Relaxed crystal structures

KTlO2 (R-3m), relaxed in HSE06:
{"group": "R-3m", "cell": {"a": 3.435, "c": 18.355}, "sites": [["K", "3a", 0, 0, 0], ["Tl", "3b", 0, 0, 0.5], ["O", "6c", 0, 0, 0.2308]]}

KLuTe2 (R-3m), relaxed in HSE06:
{"group": "R-3m", "cell": {"a": 4.425, "c": 24.592}, "sites": [["K", "3a", 0, 0, 0], ["Lu", "3b", 0, 0, 0.5], ["Te", "6c", 0, 0, 0.235]]}

KNdTe2 (R-3m), relaxed in HSE06:
{"group": "R-3m", "cell": {"a": 4.613, "c": 24.637}, "sites": [["K", "3a", 0, 0, 0], ["Nd", "3b", 0, 0, 0.5], ["Te", "6c", 0, 0, 0.2381]]}

CsNdTe2 (R-3m), relaxed in HSE06:
{"group": "R-3m", "cell": {"a": 4.668, "c": 26.732}, "sites": [["Cs", "3a", 0, 0, 0], ["Nd", "3b", 0, 0, 0.5], ["Te", "6c", 0, 0, 0.2315]]}

CsDyTe2 (R-3m), relaxed in HSE06:
{"group": "R-3m", "cell": {"a": 4.543, "c": 26.603}, "sites": [["Cs", "3a", 0, 0, 0], ["Dy", "3b", 0, 0, 0.5], ["Te", "6c", 0, 0, 0.2297]]}

BaThAs2 (R-3m), relaxed in HSE06:
{"group": "R-3m", "cell": {"a": 4.41, "c": 22.613}, "sites": [["Ba", "3a", 0, 0, 0], ["Th", "3b", 0, 0, 0.5], ["As", "6c", 0, 0, 0.2378]]}

CsScTe2 (R-3m), relaxed in HSE06:
{"group": "R-3m", "cell": {"a": 4.35, "c": 26.39}, "sites": [["Cs", "3a", 0, 0, 0], ["Sc", "3b", 0, 0, 0.5], ["Te", "6c", 0, 0, 0.2267]]}

RbDyTe2 (R-3m), relaxed in HSE06:
{"group": "R-3m", "cell": {"a": 4.515, "c": 25.483}, "sites": [["Rb", "3a", 0, 0, 0], ["Dy", "3b", 0, 0, 0.5], ["Te", "6c", 0, 0, 0.233]]}
